Relaxed structures from a DFT study of the gas-phase silylation TaF5 + Si2Cl6 → Ta(SiCl3)F4 + SiCl3F

They can include metastable forms and fragments. Learned potentials proposed many of the starting structures.

A free molecule (3 Cl, 4 F, 1 Si and 1 Ta atoms, singlet), relaxed in ωB97X-D3(BJ):
9
pbc="F F F"
Ta -0.734 -0.586 0.845
Cl 0.791 2.679 -0.661
Si 0.836 0.656 -0.833
Cl 2.776 0.062 -0.799
Cl -0.005 0.105 -2.614
F 0.588 -1.911 0.745
F -2.012 -1.698 0.094
F -0.453 -0.251 2.641
F -1.787 0.943 0.582
